Relaxed structures from a DFT study of interstitial C near the interface of SiO2 on 4H-SiC(1-100)

They can include metastable forms and reference structures, such as a clean host or a free molecule. Learned potentials proposed many of the starting structures, and made any amorphous part.

A periodic cell (C81H4O69Si112, charge +2), relaxed in r2SCAN:
266
Lattice="12.3112 0 0 0 10.0772 0 -0.1149 0.7693 25.09" pbc="T T T"
C 4.604 7.21 0.145
Si 7.625 5.181 0.18
Si 4.531 5.297 0.169
C 7.76 7.087 0.191
C 1.489 7.198 0.232
H 3.033 10.052 0.167
Si 10.751 5.162 0.345
Si 1.481 5.308 0.307
C 10.742 7.054 0.368
Si 6.162 7.793 1.036
Si 6.095 2.713 1.132
Si 3.028 2.803 1.127
C 6.077 4.597 1.054
C 9.153 4.561 1.13
Si 3.055 7.784 1.113
Si 9.183 2.718 1.222
Si 12.294 2.67 1.155
C 12.3 4.556 1.177
C 3.036 4.696 1.186
Si 9.211 7.78 1.183
Si 12.281 7.78 1.172
C 3.041 9.653 1.192
C 6.165 9.676 1.152
C 9.19 9.675 1.171
C 12.232 9.658 1.189
Si 1.496 0.217 2.03
Si 4.592 0.226 2.009
C 1.526 2.109 2.036
C 4.553 2.124 2.01
Si 7.663 0.212 2.076
Si 10.719 0.208 2.084
C 7.632 2.108 2.071
C 10.739 2.102 2.075
C 6.145 7.141 2.847
Si 6.108 5.242 2.865
Si 9.176 5.237 2.905
Si 12.278 5.224 2.942
Si 3.042 5.276 2.94
C 9.201 7.132 2.941
C 12.28 7.125 2.941
C 3.05 7.164 2.913
Si 1.508 2.731 3.811
Si 4.569 2.736 3.794
Si 7.647 2.732 3.825
Si 10.734 2.727 3.831
C 1.507 4.62 3.842
C 4.584 4.626 3.806
C 7.642 4.62 3.803
C 10.719 4.615 3.821
Si 1.507 7.773 3.809
Si 4.6 7.78 3.764
Si 7.66 7.763 3.795
Si 10.739 7.758 3.82
C 1.494 9.66 3.819
C 4.592 9.667 3.8
C 7.664 9.65 3.843
C 10.727 9.646 3.85
Si 3.043 0.211 4.683
Si 6.12 0.216 4.694
Si 9.196 0.208 4.726
Si 12.271 0.21 4.707
C 3.041 2.107 4.705
C 6.109 2.109 4.701
C 9.191 2.107 4.733
C 12.274 2.107 4.714
Si 1.494 5.254 5.603
Si 4.583 5.258 5.569
Si 7.652 5.256 5.573
Si 10.725 5.253 5.589
C 1.5 7.148 5.604
C 7.661 7.147 5.587
C 10.73 7.142 5.604
C 4.592 7.153 5.566
Si 6.126 7.78 6.449
Si 3.034 2.731 6.467
Si 6.115 2.734 6.46
Si 9.196 2.729 6.502
Si 12.264 2.732 6.477
C 3.046 4.623 6.491
C 6.118 4.623 6.468
C 9.187 4.621 6.502
C 12.254 4.621 6.497
Si 3.049 7.774 6.458
Si 9.197 7.775 6.478
Si 12.262 7.771 6.48
C 3.038 9.662 6.475
C 6.125 9.665 6.479
C 9.2 9.662 6.511
C 12.264 9.657 6.492
C 4.584 2.109 7.347
Si 4.582 10.293 7.337
C 1.485 2.107 7.36
C 7.644 2.116 7.391
C 10.74 2.115 7.413
Si 1.489 10.291 7.352
Si 7.658 10.297 7.368
Si 10.74 10.291 7.393
Si 6.114 5.271 8.209
C 6.136 7.155 8.238
Si 3.03 5.259 8.252
Si 9.213 5.267 8.263
Si 12.244 5.255 8.264
C 12.246 7.145 8.273
C 3.05 7.151 8.258
C 9.196 7.154 8.28
Si 1.468 2.723 9.118
Si 4.58 2.729 9.094
C 1.473 4.611 9.134
C 4.613 4.619 9.14
C 7.622 4.625 9.145
Si 1.484 7.775 9.108
Si 4.611 7.78 9.11
Si 7.657 7.797 9.13
C 1.48 9.66 9.136
C 4.588 9.663 9.118
Si 7.645 2.725 9.161
Si 10.744 2.732 9.195
C 10.717 4.63 9.233
Si 10.721 7.776 9.189
C 7.662 9.676 9.16
C 10.743 9.662 9.19
C 3.032 2.092 9.923
C 9.183 2.103 10.045
Si 3.033 10.278 9.965
Si 6.111 10.295 10.013
C -0.022 2.12 10.131
C 6.087 2.14 10.057
Si -0.032 10.29 10.088
Si 9.207 10.293 10.058
Si 7.781 5.364 10.793
Si 1.437 5.253 10.881
Si 4.572 5.28 10.87
C 1.479 7.139 10.874
C 4.645 7.145 10.912
C 7.672 7.172 10.949
Si 10.73 5.274 11.038
C 10.701 7.161 11.024
Si 3.004 2.69 11.635
Si 3.04 7.795 11.645
C 3.02 4.607 11.691
C 3.024 9.613 11.717
Si 9.194 2.671 11.81
C 9.075 4.558 11.825
Si -0.027 7.77 11.827
C 6.131 9.661 11.768
Si 5.992 2.618 11.869
Si -0.028 2.764 11.95
Si 6.154 7.803 11.854
Si 9.186 7.846 11.912
C -0.03 9.636 11.896
C 9.21 9.71 11.858
C -0.034 4.657 11.959
C 5.834 4.52 12.392
C 4.447 1.947 12.61
Si 4.548 10.17 12.617
C 1.594 2.061 12.691
C 7.597 2.112 12.693
C 10.717 2.104 12.739
Si 1.551 10.223 12.704
Si 7.637 10.305 12.701
Si 10.759 10.302 12.815
O 8.747 4.937 13.203
O 3.122 7.197 13.162
Si 3.062 5.6 13.281
O 0.03 7.086 13.322
C 4.759 4.788 13.396
O 6.372 7.455 13.474
O 8.956 7.554 13.526
Si 0.21 5.497 13.656
H 10.656 2.483 13.769
Si 7.328 4.361 13.774
O 2.134 2.513 14.007
O 7.448 2.747 14.014
H 4.56 9.682 14.012
Si 3.771 2.438 14.205
O 1.765 5.24 14.165
O 1.788 9.721 14.225
O 7.573 9.693 14.209
O 4.563 3.945 14.377
Si 7.639 8.064 14.38
O 10.832 9.834 14.374
O 11.531 5.053 14.835
O 6.884 5.078 15.102
O 4.13 1.849 15.62
O 2.814 7.688 15.74
Si 1.789 8.96 15.669
O 0.255 8.485 15.909
Si 11.208 9.382 15.9
O 7.647 7.769 15.962
O 11.061 3.036 16.445
Si 11.35 4.628 16.399
O 5.039 6.296 16.436
Si 6.13 5.096 16.559
O 9.964 8.63 16.558
O 11.547 0.561 16.83
O 2.294 10.032 16.78
Si 3.984 7.453 16.862
Si 4.19 2.728 17.009
O 5.502 3.656 16.951
O 10.046 5.358 17.008
O 2.975 3.795 17.096
O 4.626 8.948 17.134
O 0.446 4.89 17.195
Si 8.54 8.32 17.263
Si 11.724 1.988 17.495
O 7.316 5.268 17.586
O 0.967 2.377 17.722
Si 3.584 10.064 17.784
Si 1.55 3.883 17.871
O 4.163 1.491 18.048
O 7.801 9.607 17.959
Si 8.829 5.496 18.089
O 3.251 7.01 18.235
O 8.775 7.119 18.356
O 11.056 2.123 18.947
O 9.022 4.327 19.204
O 3.153 9.49 19.229
O 1.845 4.296 19.395
Si 8.05 10.176 19.505
Si 3.341 7.913 19.593
O 9.625 9.754 19.595
O 7.933 1.761 19.786
O 4.846 7.708 20.13
O 11.711 8.097 20.331
Si 8.616 3.207 20.356
O 2.108 7.487 20.512
O 7.032 9.284 20.458
Si 11.318 2.107 20.554
Si 10.702 9.326 20.725
Si 1.222 4.299 20.894
O 0.242 3.023 21.027
O 11.585 10.657 21.027
O 9.943 2.718 21.148
O 0.373 5.677 21.082
Si 0.61 7.283 21.087
Si 6.127 8.038 21.063
O 6.958 6.652 21.243
O 7.825 4.156 21.447
O 9.687 8.96 21.921
O 2.459 4.128 21.954
Si 7.824 5.627 22.169
O 9.258 6.415 22.365
O 5.484 8.338 22.51
O 0.609 7.888 22.574
Si 9.38 7.893 23.061
O 2.929 8.969 23.1
Si 2.753 4.509 23.496
Si 1.398 8.798 23.63
Si 4.47 8.937 23.593
O 7.317 5.46 23.716
O 0.762 10.312 23.678
O 4.964 10.501 23.726
O 7.642 0.919 23.85
O 4.101 5.425 23.757
O 10.491 0.889 23.88
O 1.464 5.424 23.905
O 7.998 8.253 23.889
H 10.698 5.502 24.031
O 10.651 8.146 24.043
Si 6.165 1.135 24.54
Si 11.98 1.053 24.553
Si 9.066 1.227 24.587
O 2.864 3.267 24.579
O 5.952 2.744 24.747
O -0.095 2.673 24.769
O 9.076 2.848 24.813

A periodic cell (C81H4O69Si112, charge +2), relaxed in r2SCAN:
266
Lattice="12.3112 0 0 0 10.0772 0 -0.1149 0.7693 25.09" pbc="T T T"
Si 7.606 5.154 0.188
Si 4.51 5.266 0.173
C 7.739 7.058 0.215
C 1.467 7.165 0.241
C 4.58 7.178 0.167
H 3.011 10.013 0.17
Si 1.46 5.275 0.305
Si 10.73 5.128 0.352
C 10.724 7.019 0.393
Si 6.075 2.678 1.131
Si 3.007 2.768 1.116
C 9.133 4.526 1.131
C 6.056 4.562 1.051
Si 3.031 7.748 1.128
Si 6.14 7.761 1.052
Si 12.275 2.636 1.152
Si 9.163 2.683 1.221
C 12.282 4.52 1.172
C 3.014 4.661 1.182
Si 9.192 7.746 1.203
Si 12.263 7.746 1.187
C 3.02 9.616 1.196
C 6.144 9.643 1.157
C 9.17 9.64 1.178
C 12.213 9.624 1.192
Si 1.476 0.182 2.033
Si 4.57 0.191 2.012
C 1.507 2.073 2.029
C 4.53 2.088 2.003
Si 7.642 0.177 2.081
Si 10.701 0.173 2.087
C 7.611 2.072 2.066
C 10.722 2.067 2.07
Si 3.021 5.236 2.939
Si 6.087 5.203 2.867
Si 9.158 5.198 2.91
Si 12.261 5.186 2.94
C 3.028 7.124 2.919
C 6.125 7.103 2.854
C 12.264 7.087 2.947
C 9.184 7.094 2.953
Si 1.489 2.692 3.806
Si 4.546 2.696 3.789
Si 7.628 2.692 3.82
Si 10.719 2.689 3.826
C 1.488 4.581 3.839
C 4.561 4.586 3.803
C 7.621 4.58 3.8
C 10.705 4.576 3.814
Si 1.488 7.734 3.813
Si 4.578 7.739 3.771
Si 7.639 7.722 3.801
Si 10.724 7.718 3.828
C 1.476 9.621 3.819
C 4.569 9.627 3.802
C 7.644 9.61 3.844
C 10.712 9.607 3.851
Si 3.021 0.172 4.686
Si 6.098 0.174 4.692
Si 9.179 0.169 4.72
Si 12.256 0.172 4.709
C 3.019 2.067 4.699
C 6.087 2.067 4.689
C 9.176 2.065 4.717
C 12.257 2.067 4.71
Si 1.477 5.211 5.603
Si 4.559 5.212 5.57
Si 7.632 5.211 5.572
Si 10.71 5.21 5.584
C 1.481 7.105 5.601
C 4.568 7.109 5.568
C 7.64 7.103 5.586
C 10.718 7.1 5.608
Si 6.095 2.691 6.447
Si 6.104 7.731 6.448
Si 3.011 2.691 6.461
Si 9.183 2.692 6.481
Si 12.249 2.693 6.475
C 3.022 4.58 6.492
C 6.092 4.577 6.46
C 9.176 4.58 6.48
C 12.24 4.581 6.495
Si 3.023 7.729 6.457
Si 9.179 7.729 6.47
Si 12.253 7.728 6.485
C 3.015 9.617 6.479
C 6.101 9.618 6.476
C 9.186 9.616 6.503
C 12.253 9.615 6.495
C 4.558 2.064 7.327
Si 4.558 10.251 7.334
Si 7.642 10.252 7.347
C 1.466 2.066 7.366
C 7.635 2.065 7.354
C 10.723 2.073 7.402
Si 1.473 10.25 7.365
Si 10.726 10.254 7.379
Si 6.09 5.205 8.216
Si 9.181 5.207 8.249
C 6.11 7.101 8.233
Si 3.016 5.204 8.266
Si 12.231 5.209 8.268
C 3.014 7.101 8.252
C 9.183 7.103 8.264
C 12.243 7.102 8.279
Si 1.455 2.685 9.128
Si 4.557 2.69 9.069
Si 7.635 2.693 9.11
C 7.624 4.579 9.095
Si 1.473 7.727 9.139
Si 4.566 7.722 9.077
Si 7.647 7.733 9.104
C 4.563 9.605 9.118
C 7.648 9.617 9.14
Si 10.725 2.701 9.181
C 1.453 4.573 9.153
C 4.576 4.577 9.16
C 10.698 4.588 9.212
Si 10.708 7.73 9.159
C 1.464 9.614 9.167
C 10.731 9.621 9.175
C 3.021 2.036 9.925
C 6.078 2.061 9.965
C 9.168 2.065 10.029
Si 3.024 10.222 9.996
Si 6.097 10.267 9.962
Si 9.191 10.267 10.007
C 12.264 2.084 10.137
Si 12.254 10.264 10.081
Si 7.613 5.189 10.836
Si 1.444 5.214 10.914
C 1.475 7.11 10.928
C 4.593 7.093 10.873
C 7.646 7.103 10.941
Si 4.608 5.189 10.958
Si 10.691 5.233 11.01
C 10.685 7.13 10.972
Si 3.005 2.691 11.619
Si 6.099 7.835 11.552
Si 6.032 2.674 11.712
C 3 4.578 11.741
Si 9.172 2.666 11.797
C 9.094 4.545 11.784
Si 3.053 7.689 11.756
Si 12.246 7.733 11.809
Si 9.161 7.787 11.824
C 3.04 9.558 11.789
C 6.108 9.65 11.776
C 9.185 9.668 11.812
C 6.173 4.547 11.866
C -0.054 9.601 11.936
Si -0.037 2.738 11.956
C 12.224 4.632 11.95
C 4.49 2.083 12.603
C 7.564 2.102 12.626
Si 4.543 10.286 12.631
C 1.594 2.043 12.683
Si 1.556 10.219 12.713
Si 7.63 10.317 12.652
Si 10.706 10.272 12.714
C 10.695 2.048 12.78
O 8.672 4.942 13.149
O 3.261 6.921 13.21
O 12.201 7.103 13.319
Si 2.959 5.325 13.441
Si 7.137 4.431 13.538
O 6.004 7.444 13.514
O 9.036 7.533 13.463
Si 0.048 5.506 13.635
H 10.615 2.462 13.796
O 7.291 2.815 13.888
O 2.119 2.51 13.982
H 4.643 9.785 14.035
Si 3.762 2.783 14.155
O 1.54 5.25 14.191
O 1.755 9.713 14.235
O 7.76 9.754 14.188
O 3.994 4.416 14.307
C 5.624 7.94 14.483
Si 8.864 8.645 14.617
O 10.4 9.462 14.614
O 11.368 5.142 14.85
O 6.611 5.147 14.853
O 4.272 2.13 15.513
O 2.918 7.78 15.745
Si 1.872 9.025 15.691
O 8.406 8.069 16.03
O 0.337 8.527 15.99
Si 11.335 9.442 16.114
O 11.776 0.867 16.367
Si 11.41 4.809 16.441
Si 6.203 5.188 16.426
O 11.03 3.248 16.596
O 5.153 6.423 16.555
O 2.368 10.136 16.762
Si 4.065 7.566 16.903
Si 4.304 2.886 16.955
O 5.637 3.791 17.009
O 3.097 3.956 17.094
O 0.576 5.049 17.1
O 7.574 5.443 17.179
O 10.255 5.637 17.192
O 4.696 9.062 17.18
O 10.357 8.943 17.263
Si 11.839 2.107 17.399
Si 8.815 8.492 17.585
O 1.052 2.55 17.655
Si 1.658 4.048 17.816
Si 3.651 10.191 17.783
O 4.239 1.617 17.965
Si 8.889 5.61 18.071
O 7.821 9.686 18.081
O 3.258 7.149 18.24
O 8.779 7.184 18.552
O 11.197 1.86 18.843
O 8.898 4.363 19.11
O 3.191 9.635 19.23
O 1.915 4.435 19.354
Si 3.326 8.048 19.601
Si 7.998 10.258 19.634
O 9.571 9.829 19.73
O 7.87 1.83 19.855
O 4.809 7.798 20.179
Si 8.607 3.273 20.317
O 11.663 8.14 20.365
Si 11.376 2.092 20.451
O 2.057 7.631 20.475
O 6.987 9.348 20.56
Si 1.254 4.349 20.833
Si 10.687 9.375 20.813
O 0.292 3.05 20.851
O 10.013 2.797 20.953
O 0.392 5.716 21.039
Si 0.59 7.328 21.079
Si 6.1 8.063 21.116
O 11.586 10.698 21.097
O 6.941 6.674 21.237
O 7.869 4.195 21.448
O 2.446 4.136 21.934
O 9.677 9.001 22.002
Si 7.818 5.661 22.172
O 9.251 6.443 22.36
O 0.589 7.871 22.586
O 5.479 8.288 22.58
Si 9.373 7.896 23.101
O 2.912 8.936 23.113
Si 2.733 4.493 23.486
Si 1.381 8.773 23.649
Si 4.444 8.908 23.629
O 7.308 5.465 23.71
O 0.749 10.287 23.687
O 4.937 10.475 23.735
O 4.081 5.407 23.754
O 7.621 0.885 23.853
O 10.47 0.862 23.889
O 1.442 5.403 23.898
O 7.989 8.237 23.921
H 10.67 5.485 24.031
O 10.652 8.124 24.073
Si 6.144 1.103 24.546
Si 11.961 1.022 24.56
Si 9.044 1.192 24.596
O 2.842 3.245 24.562
O 5.934 2.713 24.744
O -0.112 2.642 24.764
O 9.053 2.815 24.811

A periodic cell (C81H4O69Si112, charge +2), relaxed in r2SCAN:
266
Lattice="12.3112 0 0 0 10.0772 0 -0.1149 0.7693 25.09" pbc="T T T"
Si 7.625 5.178 0.186
Si 4.533 5.288 0.169
C 7.759 7.082 0.198
C 1.49 7.19 0.237
C 4.603 7.201 0.155
H 3.034 10.038 0.166
Si 10.751 5.154 0.339
Si 1.482 5.299 0.301
C 10.742 7.046 0.368
C 6.077 4.586 1.049
Si 6.162 7.784 1.045
Si 6.097 2.701 1.127
Si 12.296 2.66 1.148
Si 3.03 2.791 1.113
C 9.155 4.551 1.122
Si 3.055 7.772 1.125
Si 9.185 2.707 1.216
C 12.302 4.545 1.163
C 3.036 4.684 1.176
Si 9.213 7.77 1.189
Si 12.28 7.77 1.176
C 3.043 9.639 1.191
C 12.233 9.648 1.186
C 6.168 9.665 1.151
C 9.193 9.664 1.17
Si 1.498 0.205 2.03
Si 4.594 0.214 2.009
C 1.529 2.097 2.023
C 4.553 2.111 1.998
Si 7.665 0.2 2.077
Si 10.722 0.197 2.085
C 7.634 2.096 2.061
C 10.743 2.091 2.065
C 6.148 7.126 2.847
Si 6.111 5.226 2.865
Si 9.181 5.221 2.904
Si 12.282 5.21 2.935
Si 3.045 5.259 2.936
C 3.052 7.147 2.915
C 9.206 7.118 2.941
C 12.282 7.11 2.937
Si 1.512 2.715 3.803
Si 4.571 2.719 3.785
Si 7.651 2.715 3.817
Si 10.74 2.712 3.823
C 1.51 4.604 3.832
C 4.585 4.609 3.798
C 7.644 4.603 3.795
C 10.726 4.6 3.809
Si 7.663 7.745 3.797
Si 10.745 7.742 3.824
Si 1.509 7.757 3.809
Si 4.603 7.762 3.768
C 1.499 9.644 3.815
C 4.596 9.649 3.797
C 7.667 9.633 3.839
C 10.733 9.63 3.848
Si 3.048 0.194 4.682
Si 6.124 0.196 4.693
Si 9.201 0.191 4.722
Si 12.278 0.194 4.708
C 3.044 2.089 4.692
C 6.112 2.089 4.686
C 9.198 2.088 4.714
C 12.28 2.09 4.704
Si 1.5 5.234 5.599
Si 4.586 5.234 5.567
Si 7.657 5.233 5.57
Si 10.733 5.232 5.582
C 1.502 7.128 5.597
C 4.596 7.131 5.565
C 7.666 7.125 5.582
C 10.74 7.123 5.605
Si 6.121 2.712 6.446
Si 3.039 2.712 6.455
Si 9.205 2.713 6.481
Si 12.272 2.715 6.47
C 3.049 4.602 6.483
C 6.118 4.599 6.458
C 9.199 4.602 6.479
C 12.263 4.604 6.49
Si 3.049 7.751 6.452
Si 6.134 7.753 6.451
Si 9.203 7.751 6.475
Si 12.273 7.751 6.487
C 3.047 9.639 6.473
C 6.13 9.639 6.477
C 9.207 9.639 6.504
C 12.276 9.638 6.492
C 4.587 2.085 7.325
Si 4.589 10.271 7.338
C 1.494 2.087 7.35
C 7.659 2.087 7.357
C 10.745 2.096 7.395
Si 1.504 10.272 7.355
Si 7.666 10.273 7.36
Si 10.747 10.275 7.382
Si 6.118 5.226 8.216
C 3.042 7.122 8.243
C 6.144 7.122 8.239
Si 3.044 5.225 8.257
Si 9.204 5.23 8.251
Si 12.255 5.232 8.265
C 9.206 7.125 8.27
C 12.262 7.126 8.285
Si 1.483 2.706 9.109
Si 4.586 2.704 9.07
Si 7.662 2.71 9.116
C 1.484 4.596 9.139
C 7.648 4.601 9.1
Si 4.595 7.742 9.072
Si 1.501 7.751 9.132
Si 7.679 7.756 9.127
C 1.502 9.636 9.144
C 4.599 9.624 9.128
Si 10.749 2.72 9.175
C 4.604 4.592 9.155
C 10.721 4.612 9.209
Si 10.725 7.757 9.175
C 7.675 9.637 9.159
C 10.752 9.645 9.176
C 3.046 2.053 9.911
C 6.107 2.076 9.979
C 9.191 2.087 10.029
Si 3.053 10.239 9.993
Si 6.131 10.277 9.995
Si 9.217 10.282 10.039
C -0.015 2.107 10.102
Si -0.018 10.281 10.06
Si 7.641 5.22 10.841
C 4.612 7.109 10.849
Si 1.473 5.241 10.897
Si 4.629 5.206 10.948
C 1.502 7.133 10.924
Si 10.713 5.261 11.007
C 7.689 7.13 10.975
C 10.696 7.157 11.002
Si 3.025 2.707 11.602
Si 6.118 7.822 11.59
Si 6.061 2.69 11.726
C 3.022 4.593 11.731
Si 3.082 7.709 11.741
Si 9.203 2.7 11.793
C 9.114 4.576 11.782
Si -0.039 7.768 11.807
C 3.074 9.576 11.79
C 6.149 9.661 11.848
Si -0.009 2.771 11.909
C 6.198 4.574 11.873
C -0.048 4.661 11.918
Si 9.191 7.832 11.904
C -0.009 9.633 11.863
C 9.228 9.698 11.851
C 4.506 2.113 12.588
C 1.608 2.055 12.656
C 7.599 2.123 12.654
C 10.737 2.114 12.698
Si 1.567 10.226 12.686
Si 4.559 10.317 12.66
Si 7.698 10.331 12.728
Si 10.795 10.336 12.723
O 8.688 5 13.148
O 3.314 6.924 13.194
O 12.213 7.114 13.318
Si 2.98 5.331 13.431
Si 7.162 4.465 13.541
C 5.826 7.497 13.507
Si 0.073 5.508 13.602
O 9.055 7.595 13.6
H 10.677 2.48 13.732
O 7.327 2.859 13.907
O 2.118 2.533 13.957
Si 3.761 2.788 14.132
H 4.576 9.916 14.08
O 1.561 5.28 14.181
O 1.71 9.679 14.213
O 4.002 4.419 14.317
O 7.845 9.801 14.298
O 10.866 9.893 14.322
O 5.558 7.849 14.536
O 11.383 5.055 14.787
O 6.633 5.187 14.866
Si 8.575 8.475 14.856
O 4.23 2.078 15.476
Si 1.786 8.977 15.665
O 2.788 7.697 15.761
Si 11.241 9.487 15.834
O 7.641 7.843 16.04
O 0.224 8.545 15.975
O 9.745 8.73 16.169
Si 11.358 4.627 16.349
O 11.014 3.043 16.447
Si 6.128 5.149 16.421
O 5.039 6.337 16.562
O 2.304 10.082 16.735
O 11.36 0.557 16.922
Si 4.245 2.806 16.925
Si 3.954 7.476 16.9
O 5.557 3.736 16.953
O 2.992 3.81 17.11
O 0.476 4.863 17.101
O 10.149 5.424 17.065
O 4.617 8.97 17.129
O 7.45 5.342 17.291
Si 8.429 8.328 17.399
Si 11.68 2.018 17.515
O 0.941 2.356 17.665
Si 3.598 10.121 17.739
Si 1.552 3.862 17.829
O 4.226 1.528 17.922
Si 8.855 5.49 18.032
O 7.788 9.654 18.034
O 3.191 7.09 18.27
O 8.833 7.133 18.393
O 11.058 2.191 18.977
O 8.927 4.334 19.16
O 3.155 9.594 19.201
O 1.791 4.271 19.363
Si 3.324 8.022 19.602
O 9.623 9.786 19.614
Si 8.047 10.225 19.599
O 7.914 1.792 19.837
O 4.837 7.807 20.119
O 11.711 8.155 20.342
Si 8.586 3.253 20.37
O 2.105 7.615 20.542
O 7.035 9.317 20.517
Si 11.307 2.171 20.589
Si 10.703 9.371 20.762
Si 1.226 4.333 20.882
O 0.403 5.73 21.038
O 0.226 3.078 21.074
Si 0.615 7.336 21.096
Si 6.105 8.065 21.09
O 11.561 10.717 21.053
O 9.926 2.793 21.151
O 6.934 6.675 21.222
O 7.793 4.197 21.441
O 2.473 4.164 21.927
O 9.674 8.992 21.936
Si 7.802 5.665 22.17
O 9.24 6.447 22.337
O 5.469 8.32 22.537
O 0.587 7.895 22.595
Si 9.37 7.909 23.069
O 2.924 8.965 23.108
Si 2.76 4.518 23.484
Si 1.396 8.798 23.649
Si 4.459 8.933 23.619
O 4.107 5.429 23.748
O 7.309 5.482 23.71
O 0.763 10.312 23.677
O 4.965 10.495 23.725
O 7.644 0.908 23.845
O 10.491 0.883 23.877
O 1.468 5.429 23.89
O 7.987 8.25 23.891
H 10.69 5.507 24.018
O 10.643 8.149 24.044
Si 6.168 1.125 24.542
Si 11.979 1.048 24.557
Si 9.067 1.218 24.59
O 2.865 3.268 24.557
O 5.957 2.735 24.738
O -0.095 2.667 24.759
O 9.075 2.839 24.805
